Relaxed crystal structures

Y5S4 (R-3m), relaxed in r2SCAN:
{"group": "R-3m", "cell": {"a": 3.854, "c": 47.865}, "sites": [["Y", "3a", 0, 0, 0], ["Y", "6c", 0, 0, 0.1973], ["Y", "6c", 0, 0, 0.402], ["S", "6c", 0, 0, 0.1017], ["S", "6c", 0, 0, 0.2993]]}

Y4Se3S3 (R32), relaxed in r2SCAN:
{"group": "R32", "cell": {"a": 7.032, "c": 18.98}, "sites": [["Y", "6c", 0, 0, 0.0956], ["Y", "6c", 0, 0, 0.3965], ["S", "9d", 0.3016, 0, 0], ["Se", "9e", 0.6961, 0, 0.5]]}
